Relaxed structures from a DFT study of these cases:
- rutile TiO2 with 2 Er for Ti and 1 O vacancy in 16 formula units; lowest arrangement found, stress-free
- anatase TiO2 with 2 Er for Ti and 1 O vacancy in 16 formula units; lowest arrangement found, stress-free
- α-PbO2-type TiO2 with 2 Er for Ti and 1 O vacancy in 16 formula units; lowest arrangement found, stress-free
- brookite TiO2 with 2 Er for Ti and 1 O vacancy in 16 formula units; lowest arrangement found, stress-free

They can include metastable forms, forms that only their symmetry keeps from distorting, and reference structures, such as a clean host or a free molecule. Many lattices were held, and may come from another functional. Learned potentials proposed many of the starting structures, and made any amorphous part.

A crystal, started in the rutile structure (Er2Ti14O31), loosely relaxed in PBEsol with the lattice free:
{"group": "C2", "cell": {"a": 12.084, "b": 13.51, "c": 8.809, "beta": 133.14}, "sites": [["Er", "2a", 0, 0.5005, 0], ["Er", "2b", 0, 0.2526, 0.5], ["O", "2a", 0, 0.1455, 0], ["O", "2a", 0, 0.3362, 0], ["O", "2a", 0, 0.6629, 0], ["O", "2a", 0, 0.8485, 0], ["O", "2b", 0, 0.0894, 0.5], ["O", "2b", 0, 0.4146, 0.5], ["O", "2b", 0, 0.9037, 0.5], ["O", "4c", 0.0205, 0.7457, 0.3055], ["O", "4c", 0.0253, 0.9975, 0.8044], ["O", "4c", 0.0363, 0.5083, 0.7844], ["O", "4c", 0.0458, 0.2414, 0.2993], ["O", "4c", 0.2131, 0.7399, 0.6933], ["O", "4c", 0.2247, 0.0019, 0.2048], ["O", "4c", 0.2375, 0.3401, 0.9801], ["O", "4c", 0.2405, 0.1521, 0.9838], ["O", "4c", 0.2427, 0.5876, 0.4877], ["O", "4c", 0.2449, 0.2504, 0.6983], ["O", "4c", 0.245, 0.4964, 0.2016], ["O", "4c", 0.2492, 0.3976, 0.4836], ["Ti", "2a", 0, 0.0131, 0], ["Ti", "2b", 0, 0.7722, 0.5], ["Ti", "4c", 0.1205, 0.7577, 0.004], ["Ti", "4c", 0.1233, 0.0035, 0.5031], ["Ti", "4c", 0.1262, 0.2538, 0.996], ["Ti", "4c", 0.1402, 0.4773, 0.4993], ["Ti", "4c", 0.2432, 0.7307, 0.5013], ["Ti", "4c", 0.2474, 0.0159, 0.0046]]}

A crystal, started in the rutile structure (2 Er, 31 O and 14 Ti atoms), loosely relaxed in PBEsol with the lattice free:
47
Lattice="4.7511 4.7501 6.0408 4.7689 4.7607 -6.0628 -4.5406 4.5502 -6.0491" pbc="T T T"
Er 0.349 9.303 -9.084
Ti 2.532 7.084 -7.654
O 1.072 8.314 -7.284
O 3.339 7.859 -6.073
O 3.511 12.511 -6.066
Ti 0.117 4.675 -6.05
O 1.527 6.048 -6.015
O 1.721 10.668 -5.99
O -3.583 3.675 -4.831
O 3.849 5.633 -4.756
Ti 2.438 6.934 -4.69
O 0.984 3.763 -4.567
O -0.79 5.631 -4.586
Ti 2.669 11.731 -4.514
O 1.032 8.364 -4.448
O 5.912 8.525 -4.331
O 3.927 10.32 -4.327
Ti 0.27 4.874 -3.092
O 1.663 6.072 -3.068
O 6.276 10.993 -3.074
O -1.485 3.267 -2.991
O 3.262 3.27 -3.041
O 6.37 6.366 -3.037
O 3.502 7.919 -3.004
Ti 4.772 9.272 -2.979
Ti 0.471 9.516 -3.034
O 1.02 3.749 -1.758
O -0.759 5.758 -1.747
Ti 2.429 2.483 -1.561
O 1.078 8.396 -1.608
O 5.833 8.532 -1.483
O 3.98 10.319 -1.499
Ti 2.612 7.115 -1.402
O 3.899 5.683 -1.312
Ti 6.967 6.965 -1.339
O 1.345 1.517 -0.114
O 3.481 8.027 -0.053
Ti 9.377 9.387 -0.104
O 3.168 3.312 0.019
Er 0.112 4.675 -0.011
O 1.69 6.202 -0.013
Ti 4.607 4.627 0.069
Ti 2.167 2.207 1.309
O 3.863 5.629 1.593
Ti 2.43 6.99 1.569
O 6.243 6.247 3.019
O 3.792 5.545 4.416

A crystal, started in the rutile structure (2 Er, 31 O and 14 Ti atoms), relaxed in PBEsol with the lattice free:
47
Lattice="4.5377 4.5314 6.0651 4.5008 4.5468 -6.0488 -4.7707 4.78 -6.0773" pbc="T T T"
O 0.617 8.486 -10.537
Er 2.07 6.615 -7.601
O 0.709 8.451 -7.633
Ti -0.269 4.749 -6.164
Ti -0.045 9.105 -6.187
Ti 4.291 9.167 -6.063
O -3.396 6.151 -6.048
Ti 4.42 4.59 -5.937
O 3.026 7.741 -5.917
O 1.094 6.052 -5.736
O 2.927 12.469 -5.742
O 3.404 10.033 -4.558
O 0.79 3.732 -4.463
O -1.124 5.534 -4.477
O 3.543 5.477 -4.492
Ti 2.086 6.99 -4.484
O 5.27 8.233 -4.52
O 0.716 8.413 -4.508
O 5.702 10.527 -3.37
O -1.446 3.133 -3.221
Ti -0.272 4.674 -3.139
O 5.789 5.955 -3.146
Ti 4.249 9.296 -3.092
Ti 4.402 4.68 -3.014
O 3.086 3.174 -2.94
O 1.249 5.999 -2.933
O 3 7.794 -2.919
O 1.081 10.633 -2.934
Ti 0.061 9.001 -2.785
Ti 2.115 2.39 -1.464
O -1.035 5.422 -1.501
Ti 2.2 6.707 -1.467
O 5.358 8.597 -1.465
O 3.471 10.197 -1.516
O 0.783 3.637 -1.433
O 3.649 5.431 -1.439
Er 6.769 6.888 -1.445
O 0.717 8.202 -1.341
O 3.158 3.217 0.028
O 1.3 5.973 0.025
O 3.055 7.77 -0.007
O 5.679 5.909 0.268
Ti 2.122 2.426 1.513
Ti 1.915 7.203 1.462
Ti 6.581 6.932 1.645
O 3.235 3.264 2.823
O 3.717 5.159 4.582

A crystal, started in the rutile structure (2 Er, 31 O and 14 Ti atoms), relaxed in r2SCAN+rVV10 with the lattice free:
47
Lattice="4.5353 4.533 6.0834 4.5004 4.5478 -6.0681 -4.7522 4.765 -6.0952" pbc="T T T"
O 0.635 8.464 -10.572
Er 2.108 6.648 -7.627
O 0.725 8.455 -7.649
Ti -0.255 4.745 -6.173
Ti -0.035 9.093 -6.194
O -3.379 6.134 -6.066
Ti 4.3 9.166 -6.07
Ti 4.421 4.582 -5.961
O 3.038 7.747 -5.918
O 1.109 6.051 -5.779
O 2.947 12.45 -5.775
O 3.412 10.041 -4.565
O 0.81 3.738 -4.487
O -1.11 5.535 -4.488
O 3.538 5.471 -4.508
Ti 2.098 6.96 -4.497
O 5.274 8.23 -4.533
O 0.723 8.395 -4.522
O 5.719 10.517 -3.36
O -1.42 3.127 -3.251
O 5.784 5.95 -3.163
Ti -0.249 4.668 -3.143
Ti 4.26 9.287 -3.09
O 3.089 3.171 -2.95
Ti 4.403 4.671 -3.022
O 1.255 5.997 -2.944
O 3.003 7.793 -2.934
O 1.092 10.622 -2.948
Ti 0.069 8.992 -2.801
Ti 2.113 2.381 -1.467
O -1.028 5.405 -1.505
O 3.648 5.438 -1.457
Ti 2.212 6.718 -1.469
Er 6.75 6.877 -1.45
O 5.336 8.572 -1.473
O 3.473 10.194 -1.516
O 0.78 3.631 -1.447
O 0.73 8.192 -1.354
O 3.149 3.225 0.028
O 1.315 5.959 0.024
O 3.057 7.767 -0.005
O 5.659 5.914 0.276
Ti 2.129 2.417 1.519
Ti 1.923 7.176 1.467
Ti 6.595 6.927 1.648
O 3.223 3.273 2.84
O 3.716 5.163 4.605

A crystal, started in the rutile structure (2 Er, 31 O and 14 Ti atoms), relaxed in LDA with the lattice free:
47
Lattice="4.4927 4.4931 6.0199 4.4667 4.5018 -6.0068 -4.6962 4.7055 -6.027" pbc="T T T"
O 0.672 8.399 -10.457
O 0.739 8.331 -7.591
Er 2.018 6.466 -7.543
Ti -0.269 4.695 -6.06
Ti 0.002 8.993 -6.144
Ti 4.254 9.061 -6.006
Ti 4.404 4.547 -5.901
O 3.015 7.632 -5.911
O 1.073 5.996 -5.662
O 2.952 12.33 -5.681
O 3.521 5.431 -4.46
Ti 2.119 6.899 -4.451
O 5.217 8.146 -4.486
O 0.757 8.333 -4.482
O 3.352 9.923 -4.527
O 0.786 3.691 -4.444
O -1.126 5.447 -4.438
O 5.628 10.426 -3.373
O -1.406 3.053 -3.165
Ti -0.248 4.585 -3.071
O 5.741 5.918 -3.106
Ti 4.387 4.628 -2.987
Ti 4.212 9.191 -3.049
O 3.072 3.142 -2.931
O 1.238 5.933 -2.919
O 2.987 7.707 -2.883
O 1.097 10.511 -2.909
Ti 0.114 8.884 -2.769
Ti 2.121 2.371 -1.46
O 0.781 3.62 -1.452
O -1.018 5.373 -1.487
O 5.356 8.594 -1.463
O 3.428 10.089 -1.488
O 3.619 5.361 -1.426
Ti 2.176 6.614 -1.448
Er 6.729 6.883 -1.444
O 0.752 8.1 -1.306
O 1.353 1.372 0.019
O 3.135 3.19 0.024
O 1.295 5.893 0.037
O 3.068 7.658 -0.009
O 5.633 5.874 0.231
Ti 2.113 2.389 1.497
Ti 1.937 7.116 1.458
Ti 6.538 6.841 1.621
O 3.224 3.241 2.774
O 3.683 5.084 4.533

A crystal, started in the columbite structure (2 Er, 31 O and 14 Ti atoms), loosely relaxed in PBEsol with the lattice free:
47
Lattice="4.6097 5.4536 -0.0542 4.6431 -5.4811 -0.0936 0.1599 -0.0352 -9.8765" pbc="T T T"
O 3.546 -0.503 -9.715
O 8.383 -0.604 -9.585
O 3.504 -3.412 -9.477
O 3.614 2.179 -9.449
Ti 7.059 -1.865 -8.761
Ti 2.409 -1.711 -8.715
Ti 4.802 0.985 -8.742
Ti 4.557 -4.515 -8.447
O 6.05 -3.46 -7.961
O 5.835 -0.677 -8.013
O 1.154 -0.604 -7.851
O 6.043 2.084 -7.91
O 3.527 -2.1 -7.146
O 3.73 0.638 -7.148
O 8.3 0.63 -6.998
O 3.461 3.369 -7.033
Ti 4.8 -0.994 -6.361
Ti 2.454 1.638 -6.188
Ti 6.976 1.899 -6.211
Ti 4.665 4.455 -6.164
O 6.06 -2.175 -5.554
O 5.918 0.601 -5.49
O 5.942 3.32 -5.517
O 1.229 0.527 -5.205
O 3.893 -0.605 -4.842
O 3.496 2.034 -4.661
O 3.475 -3.381 -4.587
O 8.394 -0.748 -4.604
Ti 6.933 -1.875 -3.895
Ti 4.809 0.91 -3.893
Ti 4.605 -4.519 -3.744
Er 2.384 -1.457 -3.617
O 5.882 -3.339 -3.163
O 5.843 -0.721 -2.983
O 5.909 2.083 -2.914
O 3.677 0.337 -2.487
O 1.066 -0.295 -2.276
O 3.406 3.196 -2.198
O 8.132 0.575 -2.124
O 3.511 -2.22 -1.93
Ti 4.71 -0.979 -1.34
Er 2.318 1.454 -1.292
Ti 6.947 1.756 -1.334
Ti 4.378 4.338 -1.239
O 5.889 -2.154 -0.483
O 5.627 0.659 -0.516
O 5.829 3.406 -0.426

A crystal, started in the columbite structure (2 Er, 31 O and 14 Ti atoms), loosely relaxed in PBEsol with the lattice free:
47
Lattice="4.6914 5.4432 -0.0434 4.6416 -5.4026 -0.1969 0.2603 -0.1375 -9.8892" pbc="T T T"
O 3.709 -3.307 -9.69
O 8.558 -0.736 -9.637
O 3.682 2.076 -9.438
Er 2.611 -1.404 -8.853
Ti 5.116 0.94 -8.897
Ti 4.792 -4.485 -8.697
Ti 7.332 -1.828 -8.747
O 6.023 -3.321 -8.086
O 5.975 -0.72 -8.07
O 6.145 2.091 -7.981
O 3.855 0.247 -7.629
O 1.207 -0.487 -7.452
O 8.338 0.589 -7.179
O 3.629 -2.219 -7.049
O 3.605 3.23 -6.969
Ti 4.921 -1.081 -6.423
Ti 7.252 1.853 -6.374
Er 2.542 1.292 -6.226
Ti 4.757 4.459 -6.09
O 5.852 0.599 -5.668
O 6.041 -2.179 -5.444
O 6.031 3.242 -5.412
O 0.991 0.423 -5.046
O 3.672 -0.576 -4.857
O 3.455 -3.399 -4.644
O 8.251 -0.722 -4.616
O 3.579 1.961 -4.338
Ti 5.075 0.891 -4.086
Ti 7.174 -1.995 -3.913
Ti 2.363 -1.692 -3.816
Ti 4.682 -4.496 -3.738
O 5.694 -0.63 -3.056
O 6.105 2.039 -3.062
O 6.033 -3.487 -2.86
O 1.115 -0.734 -2.775
O 3.488 -2.051 -2.319
O 8.334 0.622 -2.183
O 3.433 3.194 -1.983
Ti 4.863 -1.066 -1.472
Ti 7.065 1.827 -1.363
Ti 4.593 4.402 -1.24
Ti 2.307 1.628 -0.974
O 3.524 -0.036 -0.612
O 5.901 0.598 -0.609
O 5.902 3.27 -0.644
O 5.973 -2.153 -0.542
O 1.092 0.523 -0.116

A crystal, started in the columbite structure (2 Er, 31 O and 14 Ti atoms), relaxed in PBEsol with the lattice free:
47
Lattice="4.5821 5.4665 -0.0955 4.6691 -5.5382 -0.0725 0.1819 0.0206 -9.9746" pbc="T T T"
O 8.229 -0.627 -9.733
O 3.643 -0.647 -9.613
O 3.41 2.104 -9.567
O 3.586 -3.372 -9.509
Ti 4.802 -4.508 -8.787
Ti 2.461 -1.822 -8.793
Ti 6.955 -1.847 -8.807
Ti 4.593 0.944 -8.803
O 6.067 -3.409 -7.996
O 1.215 -0.645 -7.976
O 5.965 2.054 -8.011
O 5.806 -0.688 -7.937
O 8.361 0.606 -7.254
O 3.481 3.415 -7.181
O 3.494 -2.132 -7.135
O 3.7 0.645 -7.094
Ti 6.983 1.652 -6.537
Ti 4.845 4.467 -6.435
Ti 4.77 -1.027 -6.337
Ti 2.512 1.831 -6.281
O 5.958 -2.19 -5.611
O 6.082 3.328 -5.633
O 1.338 0.63 -5.436
O 5.878 0.571 -5.408
O 8.676 -0.694 -4.881
O 3.544 -3.456 -4.736
O 3.486 2.094 -4.687
O 3.782 -0.701 -4.635
Ti 4.84 -4.549 -4.044
Ti 2.669 -2.048 -3.981
Er 7.088 -1.603 -3.798
Ti 4.67 0.972 -3.825
O 5.828 2.324 -3.233
O 5.949 -3.504 -2.99
O 5.754 -0.286 -2.673
O 8.562 0.189 -2.561
O 3.455 -2.074 -2.27
O 3.45 0.623 -2.206
O 3.387 3.253 -1.91
Er 6.963 1.519 -1.508
Ti 2.284 1.736 -1.311
Ti 4.604 -0.898 -1.242
Ti 4.476 4.47 -1.076
O 5.816 -2.113 -0.488
O 5.857 3.368 -0.527
O 0.961 0.658 -0.419
O 5.447 0.589 -0.32

A crystal, started in the columbite structure (2 Er, 31 O and 14 Ti atoms), loosely relaxed in r2SCAN+rVV10 with the lattice free:
47
Lattice="4.5888 5.4723 -0.0897 4.6594 -5.5304 -0.0775 0.1808 0.011 -9.9852" pbc="T T T"
O 8.22 -0.611 -9.756
O 3.634 -0.643 -9.623
O 3.42 2.112 -9.58
O 3.587 -3.367 -9.522
Ti 4.802 -4.508 -8.8
Ti 2.465 -1.823 -8.803
Ti 6.956 -1.836 -8.823
Ti 4.601 0.948 -8.81
O 6.06 -3.402 -8.01
O 1.212 -0.647 -7.983
O 5.967 2.055 -8.011
O 5.806 -0.682 -7.944
O 8.362 0.61 -7.258
O 3.487 3.409 -7.187
O 3.493 -2.137 -7.145
O 3.698 0.637 -7.105
Ti 6.982 1.65 -6.531
Ti 4.845 4.464 -6.436
Ti 4.761 -1.029 -6.347
Ti 2.507 1.822 -6.289
O 5.942 -2.202 -5.621
O 6.081 3.318 -5.635
O 1.35 0.615 -5.433
O 5.887 0.555 -5.403
O 8.674 -0.683 -4.887
O 3.533 -3.453 -4.735
O 3.494 2.095 -4.7
O 3.775 -0.702 -4.642
Ti 4.837 -4.542 -4.049
Ti 2.658 -2.039 -3.982
Er 7.074 -1.589 -3.819
Ti 4.667 0.982 -3.824
O 5.822 2.333 -3.223
O 5.936 -3.488 -2.996
O 5.745 -0.287 -2.675
O 8.565 0.205 -2.564
O 3.451 -2.078 -2.273
O 3.439 0.621 -2.208
O 3.392 3.257 -1.923
Er 6.968 1.523 -1.496
Ti 2.278 1.747 -1.309
Ti 4.592 -0.894 -1.249
Ti 4.48 4.465 -1.081
O 5.809 -2.107 -0.489
O 5.856 3.375 -0.516
O 0.966 0.658 -0.418
O 5.444 0.591 -0.319

A crystal, started in the columbite structure (2 Er, 31 O and 14 Ti atoms), loosely relaxed in LDA with the lattice free:
47
Lattice="4.5535 5.4097 -0.0945 4.6254 -5.4687 -0.0746 0.1832 0.0179 -9.8956" pbc="T T T"
O 8.161 -0.603 -9.671
O 3.616 -0.633 -9.539
O 3.387 2.092 -9.49
O 3.554 -3.329 -9.434
Ti 4.771 -4.464 -8.716
Ti 2.449 -1.818 -8.729
Ti 6.909 -1.813 -8.749
Ti 4.567 0.934 -8.725
O 6.019 -3.361 -7.937
O 5.761 -0.664 -7.869
O 1.203 -0.634 -7.924
O 5.922 2.044 -7.948
O 8.305 0.602 -7.196
O 3.463 -2.109 -7.076
O 3.458 3.377 -7.131
O 3.678 0.636 -7.031
Ti 6.925 1.63 -6.474
Ti 4.815 4.423 -6.391
Ti 4.72 -1.001 -6.287
Ti 2.488 1.826 -6.229
O 5.905 -2.174 -5.569
O 6.039 3.281 -5.594
O 1.34 0.604 -5.396
O 5.842 0.555 -5.347
O 8.606 -0.674 -4.852
O 3.508 -3.411 -4.706
O 3.75 -0.681 -4.593
O 3.461 2.084 -4.648
Ti 4.805 -4.487 -4.024
Ti 2.632 -2.018 -3.947
Er 7.023 -1.562 -3.779
Ti 4.621 0.966 -3.776
O 5.78 2.321 -3.201
O 5.901 -3.447 -2.971
O 5.717 -0.264 -2.64
O 8.504 0.197 -2.552
O 3.434 -2.056 -2.252
O 3.428 0.616 -2.19
O 3.362 3.219 -1.904
Er 6.918 1.5 -1.498
Ti 2.257 1.732 -1.292
Ti 4.557 -0.88 -1.232
Ti 4.453 4.42 -1.08
O 5.772 -2.096 -0.495
O 5.823 3.327 -0.533
O 0.955 0.648 -0.419
O 5.413 0.587 -0.31

A crystal, started in the brookite structure (2 Er, 31 O and 14 Ti atoms), loosely relaxed in PBEsol with the lattice free:
47
Lattice="-0.0151 5.5298 5.2363 0.0387 5.4151 -5.1145 -9.4635 -0.0193 0.0476" pbc="T T T"
Ti -1.035 4.804 -4.448
O -9.288 6.193 -4.181
O -4.64 6.335 -3.487
Ti -5.891 5.05 -3.196
O -2.191 4.662 -3.047
O -2.48 7.723 -2.765
O -6.934 3.261 -2.374
O -7.318 6.039 -2.326
Ti -1.05 8.756 -1.932
Er -1.358 3.059 -1.761
Er -3.34 5.92 -1.7
O -9.142 1.777 -1.646
O -5.014 4.601 -1.598
O -9.344 7.365 -1.541
O -4.666 1.902 -0.874
O -0.174 4.737 -0.904
Ti -5.974 3.193 -0.724
O -4.567 7.491 -0.668
Ti -8.283 5.889 -0.589
Ti -6.019 8.693 -0.413
O -2.352 0.99 -0.278
O -2.232 9.184 -0.32
O -2.481 3.779 -0.059
O -2.323 6.491 0.132
O -7.283 2.078 0.266
O -6.988 4.792 0.261
O -7.189 7.539 0.296
O -6.858 10.311 0.303
Ti -3.367 8.092 0.629
Ti -3.541 2.361 0.766
Ti -1.254 5.125 0.783
O -4.924 3.595 0.965
O -9.232 6.263 1.045
O -4.842 9.172 1.062
O -0.118 3.546 1.594
O -0.054 8.964 1.579
Ti -8.314 2.06 1.841
Ti -6.178 4.638 2.014
Ti -8.197 7.682 2.014
O -3.037 7.49 2.389
O -2.064 5.068 2.476
O -7.191 6.044 2.814
O -6.946 3.279 2.902
O -4.825 4.878 3.31
Ti -3.401 6.056 3.511
O -9.455 4.653 4.247
Ti -8.171 5.967 4.47

A crystal, started in the brookite structure (2 Er, 31 O and 14 Ti atoms), loosely relaxed in PBEsol with the lattice free:
47
Lattice="0.1147 5.464 5.2148 -0.0285 5.5495 -5.3052 -9.3373 -0.0723 -0.1275" pbc="T T T"
Er -1.338 4.973 -4.466
O -9.109 6.388 -4.542
Ti -5.846 5.063 -3.685
O -4.371 6.2 -3.583
O -6.965 6.359 -2.986
O -2.319 7.567 -3.031
O -2.346 4.759 -2.547
O -6.323 4.023 -2.2
Ti -3.176 6.323 -2.047
O -9.164 7.432 -2.02
Ti -1.061 8.918 -1.984
Ti -1.204 3.178 -1.871
O -9.331 1.714 -1.82
Er -7.878 5.813 -1.117
O -4.56 7.318 -1.077
O -4.543 1.966 -1.028
O -0.196 4.52 -0.981
Ti -5.826 8.703 -0.871
Ti -5.877 3.213 -0.583
O -2.582 0.661 -0.39
O -2.093 8.711 -0.421
O -2.153 3.292 -0.157
O -2.492 6.072 -0.234
O -7.206 2.153 -0.069
O -6.695 10.384 -0.059
O -7.102 7.657 0.093
O -6.614 4.793 0.297
Ti -3.446 2.127 0.567
Ti -1.229 4.873 0.593
O -9.247 6.201 0.724
Ti -3.41 7.627 0.665
O -4.663 9.024 0.769
O -4.69 3.444 0.957
O -0.017 3.649 1.581
O -4.482 6.269 1.586
Ti -8.244 7.358 1.602
Ti -8.112 2.237 1.724
O 0.048 8.966 1.768
Ti -5.787 4.93 1.946
O -2.439 7.596 2.272
O -2.08 4.813 2.36
O -7.05 6.186 2.667
O -6.742 3.382 2.794
Ti -3.37 5.961 3.203
O -4.63 4.62 3.513
O 0.077 4.615 4.2
Ti -8.071 5.935 4.378

A crystal, started in the brookite structure (2 Er, 31 O and 14 Ti atoms), loosely relaxed in PBEsol with the lattice free:
47
Lattice="0.0595 5.5473 5.2507 0.0162 5.5012 -5.202 -9.3374 -0.0638 -0.0386" pbc="T T T"
O -9.249 6.033 -4.512
Ti -1.33 4.968 -4.323
O -4.606 6.319 -3.549
Ti -5.861 4.95 -3.371
O -2.471 7.527 -2.874
O -2.315 4.817 -2.793
O -7.231 6.084 -2.508
O -6.766 3.505 -2.275
Ti -1.271 8.642 -2.13
Ti -3.537 6.083 -1.875
Ti -1.177 3.154 -1.83
O -9.197 7.385 -1.727
O -9.22 1.823 -1.579
O -4.749 4.729 -1.616
O -0.067 4.615 -0.975
O -4.464 7.506 -1.027
O -4.596 1.958 -0.939
Ti -8.09 5.874 -0.786
Ti -5.794 3.424 -0.714
Ti -5.802 8.757 -0.652
Ti -7.916 0.768 -0.599
O -1.729 9.142 -0.393
O -2.427 6.036 -0.291
O -2.632 0.538 -0.161
O -2.142 3.314 -0.129
O -7.042 7.516 -0.126
O -6.786 4.892 0.236
O -6.847 10.346 0.239
O -7.132 2.153 0.26
Ti -3.533 2.208 0.603
Ti -1.164 4.954 0.622
O -9.227 6.211 0.778
Er -3.168 7.828 0.77
O -4.723 3.584 0.989
O -4.859 9.122 0.983
O -0.055 3.576 1.67
O -0.285 9.097 1.734
O -4.5 6.307 1.755
Er -7.96 7.715 1.803
Ti -7.995 2.288 2.049
Ti -5.742 5.006 1.965
O -2.073 4.875 2.394
O -2.379 7.526 2.735
O -6.784 3.379 2.794
O -7.061 6.025 2.936
Ti -3.35 5.956 3.375
O -4.707 4.658 3.581

A crystal, started in the brookite structure (2 Er, 31 O and 14 Ti atoms), loosely relaxed in PBEsol with the lattice free:
47
Lattice="-0.1404 5.5226 5.1899 -0.0413 5.555 -5.2245 -9.4539 0.1529 0.0884" pbc="T T T"
Ti -1.23 4.881 -4.449
O -9.406 6.454 -4.102
O -4.427 6.408 -3.439
Er -6.121 5.167 -3.346
O -2.187 4.869 -2.808
O -2.47 7.69 -2.779
O -7.076 3.51 -2.233
O -7.273 6.698 -2.116
Ti -1.29 3.271 -1.864
Ti -1.295 8.797 -1.875
Ti -3.543 5.97 -1.795
O -9.461 2.099 -1.575
O -4.859 4.764 -1.496
O -9.426 7.699 -1.472
O -0.125 4.738 -0.953
O -4.46 7.417 -0.935
Er -6.165 8.704 -0.929
Ti -6.214 3.589 -0.621
Ti -8.382 6.325 -0.587
O -2.63 0.581 -0.285
O -2.103 3.314 -0.185
O -2.271 8.915 -0.177
O -4.758 2.636 -0.055
O -2.509 6.051 -0.147
O -7.289 10.522 -0.036
O -6.89 5.094 0.242
O -7.437 2.275 0.264
O -7.457 7.675 0.482
Ti -1.276 4.955 0.617
Ti -3.284 1.965 0.748
Ti -3.692 7.888 0.7
O -4.924 9.134 0.917
O -9.483 6.453 1.097
O -4.692 6.425 1.615
O -0.274 9.116 1.614
O -0.193 3.558 1.714
Ti -8.336 2.424 1.94
Ti -8.524 7.88 2.013
Ti -6.245 5.429 2.076
O -2.317 4.8 2.331
O -7.002 3.704 2.401
O -2.727 7.664 2.485
O -7.45 6.425 2.954
Ti -3.466 5.93 3.076
O -4.996 4.906 3.447
O -0.369 4.783 4.227
Ti -8.468 6.182 4.656

A crystal, started in the brookite structure (2 Er, 31 O and 14 Ti atoms), loosely relaxed in PBEsol with the lattice free:
47
Lattice="0.0075 5.5327 5.2618 -0.035 5.4781 -5.204 -9.3053 0.0232 -0.0379" pbc="T T T"
Ti -1.134 4.824 -4.477
O -9.221 6.323 -4.318
O -4.546 6.372 -3.568
Ti -5.853 5.027 -3.421
O -2.206 4.988 -2.931
O -7.083 6.181 -2.711
O -2.513 7.637 -2.735
O -6.844 3.459 -2.437
Ti -3.488 6.063 -1.886
Ti -1.173 8.719 -1.882
O -9.179 7.472 -1.754
O -9.092 1.882 -1.691
Er -1.427 3.23 -1.745
O -4.732 4.676 -1.73
O -4.621 7.412 -0.96
Ti -5.899 3.253 -0.894
O -4.509 2.057 -0.79
O -0.225 4.646 -0.713
Er -7.893 5.983 -0.726
Ti -5.875 8.803 -0.64
O -2.342 0.719 -0.357
O -2.519 6.157 -0.242
O -2.139 8.889 -0.163
O -7.165 2.202 0.127
O -2.431 3.514 0.177
O -6.738 10.454 0.155
O -6.38 4.649 0.327
O -7.097 7.751 0.308
Ti -3.476 7.726 0.638
Ti -3.215 1.944 0.66
Ti -1.202 5.077 0.756
O -4.737 9.084 0.922
O -9.248 6.427 1.066
O -4.553 6.253 1.636
O -0.083 3.623 1.696
O -0.074 9.12 1.688
Ti -8.06 2.321 1.82
Ti -8.203 7.745 1.926
Ti -5.932 5.091 2.1
O -2.633 7.518 2.279
O -2.124 4.891 2.528
O -6.734 3.376 2.79
O -7.101 6.224 2.821
Ti -3.393 5.99 3.196
O -4.726 4.698 3.544
O -0.032 4.685 4.297
Ti -8.155 6.094 4.568

A crystal, started in the brookite structure (2 Er, 31 O and 14 Ti atoms), relaxed in PBEsol with the lattice free:
47
Lattice="0.0201 5.5692 5.2398 0.0707 5.5051 -5.1717 -9.4026 -0.0762 0.045" pbc="T T T"
Ti -1.056 5.025 -4.558
O -9.182 6.206 -4.286
O -4.644 6.338 -3.572
Ti -5.828 4.997 -3.221
O -1.96 4.791 -2.907
O -2.447 7.764 -2.838
O -6.879 3.178 -2.443
O -7.18 5.967 -2.231
Ti -1.119 3.404 -1.852
Ti -1.105 8.823 -1.945
Er -3.34 5.986 -1.767
O -9.309 1.861 -1.627
O -4.933 4.575 -1.649
O -9.289 7.384 -1.5
O -4.515 1.927 -0.948
O -0.111 4.722 -0.932
Ti -5.943 3.154 -0.797
Ti -8.255 5.995 -0.658
O -4.503 7.555 -0.729
O -2.223 3.53 -0.265
Ti -5.984 8.621 -0.325
O -2.484 0.669 -0.182
O -2.141 9.048 -0.238
O -7.112 1.902 -0.052
O -2.459 6.32 0.182
O -6.978 4.666 0.269
O -7.169 7.433 0.321
O -6.787 10.312 0.266
Ti -3.529 2.272 0.715
Ti -3.279 8.009 0.652
Ti -1.221 5.051 0.809
O -4.834 3.52 0.955
O -9.264 6.242 1.021
O -4.748 9.139 1.078
O -0.004 9.087 1.619
O -0.213 3.667 1.677
Ti -6.027 4.882 1.849
Er -7.985 2.235 1.871
Ti -8.244 7.678 2.041
O -4.617 5.97 2.154
O -2.12 5.006 2.517
O -2.495 7.793 2.459
O -7.306 5.97 2.803
O -6.482 3.488 3.043
Ti -3.215 6.362 3.305
O -0.053 4.679 4.244
Ti -8.114 5.917 4.508

A crystal, started in the brookite structure (2 Er, 31 O and 14 Ti atoms), loosely relaxed in r2SCAN+rVV10 with the lattice free:
47
Lattice="0.0157 5.5649 5.2467 0.0597 5.4935 -5.1708 -9.4032 -0.0629 0.0388" pbc="T T T"
Ti -1.07 5.016 -4.551
O -9.198 6.21 -4.288
O -4.661 6.34 -3.568
Ti -5.849 4.997 -3.225
O -1.972 4.78 -2.903
O -2.461 7.749 -2.833
O -6.884 3.188 -2.454
O -7.186 5.978 -2.233
Ti -1.119 3.393 -1.853
Ti -1.121 8.803 -1.924
Er -3.349 5.966 -1.757
O -4.945 4.566 -1.653
O -9.313 1.861 -1.636
O -9.308 7.376 -1.499
O -4.531 1.906 -0.947
O -0.113 4.704 -0.922
Ti -5.94 3.147 -0.806
Ti -8.262 5.992 -0.659
O -4.521 7.536 -0.72
O -2.233 3.532 -0.262
Ti -5.989 8.623 -0.333
O -2.485 0.675 -0.184
O -2.156 9.026 -0.218
O -7.118 1.909 -0.051
O -2.457 6.312 0.18
O -6.992 4.664 0.275
O -7.18 7.437 0.315
O -6.807 10.307 0.272
Ti -3.531 2.269 0.724
Ti -3.302 7.984 0.671
Ti -1.233 5.04 0.818
O -4.829 3.537 0.94
O -9.274 6.248 1.022
O -4.755 9.145 1.073
O -0.011 9.08 1.636
O -0.221 3.67 1.693
Ti -6.016 4.908 1.832
Er -7.986 2.264 1.865
Ti -8.25 7.675 2.034
O -4.618 6.029 2.095
O -2.149 4.989 2.524
O -2.496 7.778 2.473
O -7.299 5.984 2.805
O -6.466 3.511 3.037
Ti -3.229 6.351 3.309
O -0.059 4.673 4.251
Ti -8.12 5.926 4.509
